Relaxed surfaces of GaSe (P63mc)

Miller indices refer to the conventional cell with roughly a = 3.8 Å, c = 32.0 Å. A slab's termination, or an adsorbate's site, needn't be the most stable one. Unless it was free, the lattice is the bulk crystal's, which may come from another functional.

A (0001) slab (8 Ga and 8 Se atoms), relaxed in r2SCAN+rVV10 with the first 10 atoms held:
16
Lattice="3.7547 0 0 -1.8773 3.2516 0 0 0 42.8301" pbc="T T F"
Se 0 0 11.717
Se 0 2.168 15.026
Ga 0 0 16.183
Ga 0 0 18.615
Se 0 2.168 19.773
Se 0 0 23.058
Ga 1.877 1.084 24.214
Ga 1.877 1.084 26.646
Se 0 0 27.804
Se 1.877 1.084 31.113
Se 0 0 6.97
Ga 0 2.168 8.127
Ga 0 2.168 10.559
Ga 0 0 32.271
Ga 0 0 34.702
Se 1.877 1.084 35.86

A (11-20) slab (48 Ga and 48 Se atoms), relaxed in r2SCAN+rVV10:
96
Lattice="6.5033 0 0 0 32.175 0 0 0 23.3266" pbc="T T F"
Se 6.39 6.898 6.847
Se 2.376 14.964 6.85
Se 0.113 22.985 6.847
Se 4.127 31.052 6.85
Se 4.135 3.647 6.858
Se 6.361 11.679 6.852
Se 2.368 19.735 6.858
Se 0.142 27.766 6.852
Ga 6.023 0.037 7.436
Ga 6.03 2.481 7.438
Ga 1.764 8.088 7.433
Ga 1.762 10.529 7.435
Ga 0.48 16.124 7.436
Ga 0.473 18.569 7.438
Ga 4.739 24.176 7.433
Ga 4.741 26.617 7.435
Ga 3.147 0.038 8.739
Ga 3.148 2.482 8.744
Ga 5.391 8.053 8.734
Ga 5.381 10.502 8.733
Ga 3.357 16.125 8.739
Ga 3.355 18.569 8.744
Ga 1.112 24.141 8.734
Ga 1.122 26.589 8.733
Se 3.25 6.832 8.843
Se 3.254 22.919 8.843
Se 1.017 3.721 8.855
Se 3.256 11.753 8.86
Se 5.49 14.887 8.851
Se 5.486 19.808 8.855
Se 3.248 27.84 8.86
Se 1.014 30.975 8.851
Ga 6.426 0.035 10.738
Ga 6.432 2.481 10.737
Se 4.242 3.6 10.705
Se 6.472 6.945 10.706
Ga 2.16 8.064 10.733
Ga 2.158 10.51 10.739
Se 6.469 11.624 10.699
Se 2.268 15.004 10.703
Ga 0.077 16.122 10.738
Ga 0.071 18.568 10.737
Se 2.262 19.688 10.705
Se 0.032 23.033 10.706
Ga 4.343 24.151 10.733
Ga 4.345 26.598 10.739
Se 0.034 27.712 10.699
Se 4.235 31.091 10.703
Ga 3.174 0.035 12.588
Ga 3.18 2.481 12.59
Se 0.99 3.6 12.622
Se 3.22 6.945 12.62
Ga 5.412 8.064 12.594
Ga 5.41 10.51 12.587
Se 3.218 11.624 12.628
Se 5.519 15.004 12.623
Ga 3.329 16.122 12.588
Ga 3.323 18.568 12.59
Se 5.513 19.688 12.622
Se 3.283 23.033 12.62
Ga 1.092 24.151 12.594
Ga 1.093 26.598 12.587
Se 3.285 27.712 12.628
Se 0.984 31.091 12.623
Se 4.269 3.721 14.472
Se 6.501 6.832 14.484
Se 0.004 11.753 14.467
Se 2.238 14.887 14.476
Se 2.234 19.808 14.472
Se 0.002 22.919 14.484
Se 6.499 27.84 14.467
Se 4.265 30.975 14.476
Ga 6.398 0.038 14.588
Ga 6.4 2.482 14.583
Ga 2.14 8.053 14.593
Ga 2.13 10.502 14.594
Ga 0.105 16.125 14.588
Ga 0.104 18.569 14.583
Ga 4.364 24.141 14.593
Ga 4.373 26.589 14.594
Ga 2.771 0.037 15.891
Ga 2.779 2.481 15.889
Ga 5.016 8.088 15.894
Ga 5.014 10.529 15.892
Ga 3.732 16.124 15.891
Ga 3.725 18.569 15.889
Ga 1.487 24.176 15.894
Ga 1.49 26.617 15.892
Se 0.883 3.647 16.469
Se 3.138 6.898 16.48
Se 3.109 11.679 16.475
Se 5.628 14.964 16.477
Se 5.62 19.735 16.469
Se 3.365 22.985 16.48
Se 3.394 27.766 16.475
Se 0.876 31.052 16.477

A (1 1 -2 12) slab (56 Ga and 56 Se atoms), relaxed in r2SCAN+rVV10 with the first 48 atoms held:
112
Lattice="6.5033 0 0 0 39.2777 0 0 0 25.8966" pbc="T T F"
Ga 3.252 3.523 10.716
Ga 4.336 13.332 10.709
Ga 3.252 23.162 10.716
Ga 2.168 32.971 10.709
Se 2.168 7.54 11.237
Se 3.252 17.349 11.23
Se 4.336 27.179 11.237
Se 3.252 36.988 11.23
Se 2.168 1.498 11.59
Se 3.252 11.308 11.584
Se 4.336 21.137 11.59
Se 3.252 30.946 11.584
Ga 3.252 5.515 12.111
Ga 4.336 15.324 12.104
Ga 3.252 25.154 12.111
Ga 2.168 34.963 12.104
Ga 1.084 12.255 12.247
Ga 5.419 31.894 12.247
Ga 0 2.446 12.254
Ga 0 22.085 12.254
Se 5.419 6.463 12.775
Se 0 16.273 12.768
Se 1.084 26.102 12.775
Se 0 35.911 12.768
Se 5.419 0.421 13.128
Se 0 10.231 13.121
Se 1.084 20.06 13.128
Se 0 29.87 13.121
Ga 0 4.438 13.649
Ga 1.084 14.247 13.642
Ga 0 24.077 13.649
Ga 5.419 33.886 13.642
Ga 3.252 1.369 13.792
Ga 4.336 11.179 13.785
Ga 3.252 21.008 13.792
Ga 2.168 30.817 13.785
Se 2.168 5.386 14.313
Se 3.252 15.196 14.306
Se 4.336 25.025 14.313
Se 3.252 34.835 14.306
Se 3.252 9.154 14.659
Se 4.336 18.983 14.666
Se 3.252 28.793 14.659
Se 2.168 38.622 14.666
Ga 3.252 3.361 15.187
Ga 4.336 13.171 15.18
Ga 3.252 23 15.187
Ga 2.168 32.81 15.18
Se 0.118 14.521 6.848
Se 6.385 34.16 6.848
Se 5.534 4.709 6.856
Se 0.97 24.348 6.856
Ga 3.645 5.368 7.976
Ga 4.734 15.181 7.968
Ga 2.859 25.007 7.976
Ga 1.77 34.82 7.968
Se 2.136 3.566 8.477
Se 3.223 13.38 8.47
Se 4.367 23.205 8.477
Se 3.28 33.019 8.47
Ga 6.489 4.633 9.088
Ga 1.073 14.447 9.082
Ga 0.014 24.272 9.088
Ga 5.431 34.086 9.082
Ga 3.663 7.375 9.359
Ga 4.747 17.186 9.352
Ga 2.84 27.013 9.359
Ga 1.757 36.825 9.352
Se 5.532 8.685 9.609
Se 0.109 18.5 9.606
Se 0.972 28.323 9.609
Se 6.394 38.139 9.606
Se 0.012 12.41 10.048
Se 6.491 32.049 10.048
Se 5.425 2.596 10.057
Se 1.078 22.235 10.057
Ga 6.481 6.633 10.511
Ga 1.062 16.448 10.503
Ga 0.023 26.272 10.511
Ga 5.441 36.087 10.503
Ga 6.482 0.25 15.393
Ga 1.064 10.063 15.387
Ga 0.021 19.889 15.393
Ga 5.439 29.702 15.387
Se 5.424 4.291 15.847
Se 0.005 14.099 15.84
Se 1.079 23.929 15.847
Se 6.499 33.738 15.84
Se 0.12 8.011 16.295
Se 0.974 17.839 16.293
Se 6.383 27.65 16.295
Se 5.529 37.478 16.293
Ga 4.747 9.313 16.538
Ga 2.842 19.15 16.545
Ga 1.756 28.952 16.538
Ga 3.661 38.789 16.545
Ga 6.488 2.252 16.814
Ga 1.069 12.062 16.808
Ga 0.015 21.891 16.814
Ga 5.435 31.701 16.808
Se 2.135 3.319 17.426
Se 3.222 13.125 17.418
Se 4.368 22.958 17.426
Se 3.282 32.763 17.418
Ga 3.644 1.517 17.927
Ga 4.73 11.321 17.92
Ga 2.859 21.156 17.927
Ga 1.773 30.96 17.92
Se 5.533 2.177 19.047
Se 0.114 11.985 19.041
Se 0.97 21.816 19.047
Se 6.389 31.623 19.041

A (1 0 -1 14) slab (48 Ga and 48 Se atoms), relaxed in r2SCAN+rVV10 with the first 48 atoms held:
96
Lattice="3.7547 0 0 0 55.7455 0 0 0 28.774" pbc="T T F"
Ga 0 35.623 12.294
Se 1.877 47.57 12.297
Ga 1.877 39.682 12.403
Se 1.877 55.621 12.42
Se 1.877 5.312 12.6
Ga 1.877 21.251 12.617
Se 0 33.185 12.6
Ga 0 49.124 12.617
Se 1.877 13.362 12.723
Ga 0 25.31 12.726
Se 0 41.235 12.723
Ga 1.877 53.182 12.726
Ga 0 6.865 12.919
Se 1.877 18.812 12.923
Ga 1.877 10.924 13.029
Se 1.877 26.863 13.046
Ga 1.877 32.967 14.171
Se 0 44.915 14.174
Ga 0 37.026 14.28
Se 0 52.966 14.297
Se 0 2.657 14.477
Ga 0 18.595 14.494
Se 1.877 30.529 14.477
Ga 1.877 46.468 14.494
Se 0 10.707 14.6
Ga 1.877 22.654 14.603
Se 1.877 38.58 14.6
Ga 0 50.527 14.603
Ga 1.877 4.209 14.796
Se 0 16.157 14.799
Ga 0 8.268 14.905
Se 0 24.208 14.923
Ga 0 30.312 16.047
Se 1.877 42.26 16.051
Ga 1.877 34.371 16.157
Se 1.877 50.31 16.174
Se 1.877 0.001 16.354
Ga 1.877 15.94 16.37
Se 0 27.874 16.354
Ga 0 43.813 16.37
Se 1.877 8.052 16.477
Ga 0 19.999 16.479
Se 0 35.924 16.477
Ga 1.877 47.872 16.479
Ga 0 1.554 16.673
Se 1.877 13.502 16.676
Ga 1.877 5.613 16.782
Se 1.877 21.552 16.799
Se 0 13.335 6.874
Se 1.877 41.682 7.265
Se 0 27.287 7.573
Ga 1.877 14.31 8.094
Se 1.877 52.719 8.336
Ga 0 41.057 8.506
Ga 1.877 26.72 8.845
Se 1.877 10.633 8.862
Se 0 38.627 8.907
Ga 0 12.202 9.158
Se 1.877 24.261 9.23
Ga 1.877 16.295 9.474
Ga 0 53.738 9.469
Ga 1.877 38.295 10.43
Se 0 50.145 10.389
Se 0 7.972 10.711
Ga 0 23.934 10.744
Se 1.877 35.849 10.719
Ga 0 42.628 10.697
Se 1.877 44.028 10.693
Ga 1.877 51.707 10.723
Ga 0 55.67 10.881
Se 0 21.473 11.046
Ga 1.877 28.249 10.989
Ga 1.877 9.506 11.059
Ga 0 13.681 11.137
Se 0 16.148 11.051
Se 0 29.656 11.066
Ga 1.877 27.785 17.901
Ga 0 31.784 18.051
Se 0 39.467 18.08
Ga 1.877 40.867 18.078
Se 0 47.645 18.055
Ga 0 13.357 18.241
Se 0 5.369 18.321
Ga 0 45.198 18.344
Ga 1.877 17.401 18.376
Se 1.877 33.345 18.384
Se 0 18.974 18.695
Ga 0 2.944 18.817
Ga 1.877 29.738 19.291
Ga 0 15.357 19.576
Se 1.877 44.866 19.867
Se 1.877 2.365 20.085
Ga 1.877 42.435 20.268
Se 0 30.76 20.428
Se 1.877 16.389 20.73
Se 0 41.813 21.511
